Relaxed surfaces of AsTeSe4 (C2/m)

Miller indices refer to the conventional cell with roughly a = 13.3 Å, b = 3.8 Å, c = 6.6 Å, beta = 98.3°. A slab's termination, or an adsorbate's site, needn't be the most stable one. Unless it was free, the lattice is the bulk crystal's, which may come from another functional.

A (401) slab (5 As, 20 Se and 5 Te atoms), relaxed in r2SCAN+D4 with the first 10 atoms held:
30
Lattice="3.7562 0 0 1.8781 15.361 0 0 0 27.1052" pbc="T T F"
Se 1.878 13.458 11.299
Se 3.756 7.175 12.113
As 3.756 11.896 12.372
Se 1.878 1.257 12.631
Se 1.878 10.334 13.445
Te 1.878 14.87 13.682
Se 3.756 4.045 13.92
Se 3.756 13.123 14.734
As 1.878 2.483 14.993
Se 1.878 7.205 15.252
Se 3.756 4.745 7.302
As 1.878 15.299 7.45
Se 3.756 13.76 7.903
Te 1.878 3.08 8.366
Se 1.878 7.55 8.654
Se 3.756 1.174 9.511
As 3.756 6.083 9.674
Se 3.756 10.676 9.999
Se 1.878 4.204 10.636
Te 1.878 8.973 11.087
Se 3.756 0.913 16.195
Te 3.756 5.388 16.312
Se 3.756 10.394 16.684
Se 1.878 3.75 17.41
As 1.878 8.329 17.512
Se 3.756 14.926 17.733
Se 3.756 6.996 18.662
Te 3.756 11.294 18.985
Se 1.878 13.808 19.018
Se 1.878 9.795 20.13

A (311) slab (5 As, 20 Se and 5 Te atoms), relaxed in r2SCAN+D4 with the first 12 atoms held:
30
Lattice="7.5072 0 0 1.9038 8.222 0 0 0 25.9689" pbc="T T F"
Se 5.729 6.556 11.489
Se 1.821 6.656 11.458
Te 1.899 3.944 12.03
As 5.652 3.944 12.03
Se 1.976 1.233 12.602
Se 5.576 1.333 12.571
Se 3.849 4.417 13.939
Se 7.448 4.517 13.908
As 3.773 1.806 14.48
Te 7.526 1.806 14.48
Se 5.6 7.416 15.021
Se 2.001 7.316 15.052
Te 6.064 7.663 6.371
As 2.097 8.13 7.111
Se 5.725 5.474 7.562
Se 1.9 5.755 7.557
Se 5.566 0.722 8.02
Se 1.574 0.612 8.918
Te 3.795 6.156 9.523
As 7.519 6.094 9.725
Se 7.471 3.654 9.992
Se 3.83 3.449 10.105
Se 5.578 2.302 16.445
Se 1.932 2.243 16.505
Se 2.596 5.397 16.493
As 3.943 8.056 16.952
Te 7.375 7.973 17.061
Se 1.486 5.786 18.561
Se 5.549 8.194 18.846
Se 1.986 8.027 19.048

A (401) slab (10 As, 40 Se and 10 Te atoms), relaxed in r2SCAN+D4 with the first 22 atoms held:
60
Lattice="3.7562 0 0 0 30.7221 0 0 0 27.3642" pbc="T T F"
Se 1.878 13.458 11.299
Se 0 28.819 11.299
Se 0 7.175 12.113
Se 1.878 22.536 12.113
As 0 11.896 12.372
As 1.878 27.257 12.372
Se 1.878 1.257 12.631
Se 0 16.618 12.631
Se 1.878 10.334 13.445
Se 0 25.695 13.445
Te 1.878 14.87 13.682
Te 0 30.231 13.682
Se 0 4.045 13.92
Se 1.878 19.406 13.92
Se 0 13.123 14.734
Se 1.878 28.484 14.734
As 1.878 2.483 14.993
As 0 17.844 14.993
Se 1.878 7.205 15.252
Se 0 22.566 15.252
Se 0 0.921 16.065
Se 1.878 16.282 16.065
Se 1.878 19.9 7.233
Se 0 4.735 7.301
As 0 30.661 7.443
Se 1.878 29.121 7.894
Te 1.878 3.069 8.357
Se 1.878 15.877 8.386
Te 0 18.428 8.404
Se 1.878 7.524 8.65
Se 0 22.755 8.708
Se 0 1.169 9.506
As 0 6.055 9.688
Se 0 14.781 9.669
As 1.878 21.444 9.844
Se 0 10.654 9.989
Se 1.878 26.028 9.979
Se 1.878 4.183 10.637
Se 0 19.338 10.689
Te 1.878 8.944 11.047
Te 0 24.396 11.118
Te 1.878 20.706 16.246
Te 0 5.435 16.317
Se 0 10.197 16.728
Se 1.878 25.763 16.675
Se 1.878 3.726 17.375
Se 0 19.074 17.386
As 0 23.658 17.52
As 1.878 8.324 17.676
Se 1.878 30.32 17.696
Se 1.878 13.211 17.858
Se 0 6.855 18.714
Se 1.878 22.347 18.657
Te 0 11.311 19.007
Te 1.878 26.674 18.96
Se 0 29.225 18.978
Se 0 15.98 19.47
As 1.878 14.44 19.921
Se 1.878 9.644 20.063
Se 0 25.202 20.131

A (201) slab (12 As, 48 Se and 12 Te atoms), relaxed in r2SCAN+D4 with the first 22 atoms held:
72
Lattice="7.5124 0 0 1.8781 9.771 0 0 0 38.9814" pbc="T T F"
As 1.878 5.31 15.985
As 5.634 5.31 15.985
Se 3.756 3.518 16.6
Se 7.512 3.518 16.6
Se 3.756 0.018 17.501
Se 7.512 0.018 17.501
Te 3.756 7.824 18.045
Te 7.512 7.824 18.045
Se 1.878 5.858 18.589
Se 5.634 5.858 18.589
Se 1.878 2.359 19.491
Se 5.634 2.359 19.491
As 3.756 0.567 20.105
As 7.512 0.567 20.105
Se 3.756 8.545 20.72
Se 7.512 8.545 20.72
Se 3.756 5.046 21.621
Se 7.512 5.046 21.621
Te 1.878 3.08 22.165
Te 5.634 3.08 22.165
Se 3.756 1.115 22.71
Se 7.512 1.115 22.71
Se 2.26 6.612 7.088
As 3.545 4.847 7.98
Se 1.847 3.148 8.172
As 7.442 4.561 8.21
Se 7.445 9.369 8.979
Se 6.063 2.78 9.068
Se 3.778 9.557 9.183
Te 5.592 7.64 9.585
Te 1.864 7.526 9.723
Se 3.659 5.516 10.341
Se 7.536 5.607 10.401
Se 7.356 2.131 11.017
Se 3.579 2.108 11.271
As 1.959 0.312 11.754
As 5.67 0.264 11.798
Se 5.448 8.154 12.17
Se 1.689 8.194 12.347
Se 1.872 4.741 13.425
Se 5.656 4.752 13.415
Te 3.715 2.711 13.952
Te 7.503 2.87 13.991
Se 5.633 0.716 14.301
Se 1.94 0.769 14.466
Se 3.763 7.076 15.359
Se 7.508 7.102 15.37
Se 5.645 7.43 23.633
Se 1.871 7.452 23.644
As 3.769 5.591 24.225
As 7.497 5.612 24.233
Se 1.886 3.819 24.856
Se 5.63 3.831 24.859
Se 1.89 0.415 25.91
Se 5.625 0.44 25.925
Te 1.883 8.101 26.239
Te 5.633 8.13 26.301
Se 3.749 6.196 26.845
Se 7.516 6.178 26.828
Se 7.473 2.696 27.992
As 5.663 0.768 28.445
Se 3.766 3.08 28.359
As 1.879 0.722 28.46
Se 5.599 8.781 29.013
Se 1.889 8.88 29.043
Se 1.786 5.397 29.993
Se 5.781 5.428 30.073
Te 7.468 3.218 30.486
Te 3.707 3.142 30.848
Se 1.847 1.315 31.238
Se 5.683 1.346 31.242
Se 7.578 6.431 31.25

A (310) slab (10 As, 40 Se and 10 Te atoms), relaxed in r2SCAN+D4 with the first 22 atoms held:
60
Lattice="8.4396 0 0 1.6285 12.8974 0 0 0 28.1528" pbc="T T F"
Se 2.461 2.846 11.566
Se 3.275 9.295 11.566
Se 5.986 1.315 12.382
Se 6.8 7.763 12.382
As 3.424 0.633 12.687
As 4.238 7.082 12.687
Se 1.677 6.4 12.992
Se 2.491 12.849 12.992
Se 5.202 4.869 13.809
Se 6.016 11.318 13.809
Te 2.578 4.016 14.076
Te 3.392 10.465 14.076
Se 8.393 3.163 14.344
Se 9.207 9.611 14.344
Se 3.478 1.631 15.161
Se 4.292 8.08 15.161
As 0.917 0.95 15.466
As 1.731 7.399 15.466
Se 6.795 0.268 15.77
Se 7.609 6.717 15.77
Se 2.694 5.186 16.587
Se 3.508 11.634 16.587
Se 7.784 12.299 7.353
Se 6.249 5.803 7.482
As 1.71 12.832 7.491
Se 2.566 10.601 7.901
Se 1.446 5.642 8.064
Te 7.727 3.953 8.357
Te 8.57 9.717 8.369
Se 5.145 2.445 8.777
Se 5.683 8.999 8.774
Se 1.01 7.333 9.569
Se 8.512 0.916 9.661
As 6.455 6.875 9.842
As 5.947 0.395 9.895
Se 4.999 12.505 10.177
Se 4.133 6.106 10.259
Se 8.62 10.554 10.771
Se 7.752 4.502 10.852
Te 5.075 3.633 11.281
Te 5.863 10.123 11.252
Te 8.52 4.399 16.871
Te 9.36 10.806 16.901
Se 5.843 3.53 17.301
Se 6.603 10.375 17.381
Se 1.022 1.926 17.893
Se 1.784 8.424 17.975
As 7.139 1.156 18.311
As 7.648 7.637 18.258
Se 5.083 7.115 18.492
Se 4.145 0.699 18.584
Se 8.45 5.587 19.376
Se 9.54 11.93 19.379
Te 5.867 4.079 19.796
Te 6.653 11.213 19.784
Se 3.709 2.39 20.089
Se 4.218 10.328 20.252
Se 7.346 2.229 20.671
As 5.074 8.098 20.662
Se 7.439 8.631 20.8

A (310) slab (14 As, 56 Se and 14 Te atoms), relaxed in r2SCAN+D4 with the first 22 atoms held:
84
Lattice="8.4396 0 0 1.6285 12.8974 0 0 0 33.7099" pbc="T T F"
Se 8.393 3.163 14.344
Se 9.207 9.611 14.344
Se 3.478 1.631 15.161
Se 4.292 8.08 15.161
As 0.917 0.95 15.466
As 1.731 7.399 15.466
Se 6.795 0.268 15.77
Se 7.609 6.717 15.77
Se 2.694 5.186 16.587
Se 3.508 11.634 16.587
Te 8.509 4.333 16.855
Te 9.324 10.781 16.855
Se 5.885 3.479 17.123
Se 6.699 9.928 17.123
Se 0.97 1.948 17.939
Se 1.785 8.397 17.939
As 6.848 1.266 18.244
As 7.663 7.715 18.244
Se 4.287 0.585 18.549
Se 5.101 7.034 18.549
Se 8.626 5.502 19.366
Se 9.44 11.951 19.366
Se 7.755 12.321 7.231
Se 6.181 5.841 7.43
As 1.662 12.828 7.409
Se 2.482 10.581 7.828
Se 1.414 5.708 7.945
Te 7.727 4.026 8.282
Te 8.494 9.722 8.301
Se 5.091 2.463 8.737
Se 5.557 8.992 8.716
Se 0.988 7.377 9.477
Se 8.434 0.901 9.601
As 5.931 0.403 9.823
As 6.34 6.874 9.777
Se 4.89 12.493 10.181
Se 4.058 6.082 10.282
Se 8.533 10.532 10.706
Se 7.75 4.54 10.761
Te 5.052 3.622 11.212
Te 5.758 10.124 11.175
Se 2.481 2.864 11.518
Se 3.212 9.299 11.588
Se 6 1.263 12.268
Se 6.667 7.735 12.354
As 3.418 0.58 12.645
As 4.24 7.057 12.76
Se 1.613 6.382 13.033
Se 2.473 12.846 13.012
Se 6.021 11.302 13.725
Se 5.199 4.87 13.789
Te 2.588 4.008 14.079
Te 3.391 10.477 14.073
Te 5.992 4.657 19.631
Te 6.816 11.086 19.637
Se 3.38 3.795 19.921
Se 4.186 10.26 19.985
Se 6.966 2.283 20.676
Se 7.734 8.716 20.698
As 4.339 1.608 20.95
As 5.161 8.085 21.065
Se 1.912 0.93 21.356
Se 2.579 7.403 21.442
Se 6.996 12.263 22.122
Se 6.098 5.801 22.192
Te 3.528 5.043 22.498
Te 4.45 11.439 22.535
Se 0.829 4.125 22.949
Se 1.674 11.03 23.004
Se 4.521 2.583 23.428
Se 5.318 9.069 23.529
As 2.24 1.791 23.933
As 2.648 8.262 23.887
Se 8.585 7.764 24.109
Se 7.592 1.288 24.233
Se 3.488 6.202 24.973
Se 4.651 12.57 24.994
Te 0.852 4.639 25.428
Te 1.714 11.84 25.409
Se 7.166 2.957 25.765
Se 7.726 10.981 25.882
Se 2.398 2.824 26.28
As 8.546 8.735 26.301
Se 2.452 9.242 26.479

A (201) slab (8 As, 32 Se and 8 Te atoms), relaxed in r2SCAN+D4 with the first 22 atoms held:
48
Lattice="7.5124 0 0 1.8781 9.771 0 0 0 30.741" pbc="T T F"
Te 3.756 7.824 11.794
Te 7.512 7.824 11.794
Se 1.878 5.858 12.339
Se 5.634 5.858 12.339
Se 1.878 2.359 13.24
Se 5.634 2.359 13.24
As 3.756 0.567 13.855
As 7.512 0.567 13.855
Se 3.756 8.545 14.469
Se 7.512 8.545 14.469
Se 3.756 5.046 15.37
Se 7.512 5.046 15.37
Te 1.878 3.08 15.915
Te 5.634 3.08 15.915
Se 3.756 1.115 16.459
Se 7.512 1.115 16.459
Se 1.878 7.386 17.36
Se 5.634 7.386 17.36
As 3.756 5.594 17.975
As 7.512 5.594 17.975
Se 1.878 3.801 18.589
Se 5.634 3.801 18.589
Se 1.942 4.665 7.132
Se 1.857 0.817 7.777
Te 3.572 2.804 7.754
Te 7.313 2.372 7.943
Se 5.74 0.489 8.217
Se 7.47 6.977 9.072
Se 3.828 7.06 9.13
As 1.842 5.241 9.705
As 5.627 5.47 9.828
Se 3.67 3.269 10.232
Se 7.612 3.275 10.315
Se 3.742 0.015 11.245
Se 1.885 9.742 11.249
Se 1.863 0.497 19.769
Se 5.666 0.465 19.776
Te 5.633 8.149 19.914
Te 1.884 8.062 19.965
Se 3.823 6.252 20.612
Se 7.449 6.256 20.594
Se 1.864 4.006 21.428
Se 3.728 2.779 22.047
Se 7.51 2.822 22.069
As 5.667 0.5 22.219
As 1.91 0.749 22.206
Se 1.837 8.758 22.795
Se 5.665 8.798 22.768
